Relaxed crystal structures

CsBSe2 (C2/c), relaxed in r2SCAN+rVV10:
{"group": "C2/c", "cell": {"a": 7.076, "b": 12.496, "c": 5.603, "beta": 113.03}, "sites": [["Cs", "4e", 0, 0.3587, 0.25], ["B", "4e", 0, 0.9994, 0.25], ["Se", "8f", 0.1556, 0.0923, 0.0783]]}

RbBSe2 (C2/c), relaxed in r2SCAN+rVV10:
{"group": "C2/c", "cell": {"a": 6.994, "b": 11.813, "c": 5.556, "beta": 113.61}, "sites": [["Rb", "4e", 0, 0.362, 0.25], ["B", "4e", 0, 0.9986, 0.25], ["Se", "8f", 0.1611, 0.0971, 0.0844]]}

CsBSe2 (C2/c), relaxed in r2SCAN:
{"group": "C2/c", "cell": {"a": 7.269, "b": 12.715, "c": 5.606, "beta": 112.29}, "sites": [["Cs", "4e", 0, 0.3581, 0.25], ["B", "4e", 0, 0.9993, 0.25], ["Se", "8f", 0.1537, 0.0893, 0.0774]]}

CsBSe2 (Cmce), relaxed in r2SCAN+rVV10:
{"group": "Cmce", "cell": {"a": 18.627, "b": 7.43, "c": 7.433}, "sites": [["Cs", "8d", 0.3615, 0, 0], ["B", "8d", 0.0683, 0, 0], ["Se", "8d", 0.1688, 0, 0], ["Se", "8f", 0, 0.1473, 0.1472]]}

CsBSe2 (P-6), relaxed in r2SCAN+rVV10:
{"group": "P-6", "cell": {"a": 10.473, "c": 4.977}, "sites": [["Cs", "3k", 0.591, 0.557, 0.5], ["B", "3j", 0.2077, 0.1361, 0], ["Se", "3j", 0.4145, 0.2713, 0], ["Se", "3j", 0.0755, 0.2189, 0]]}
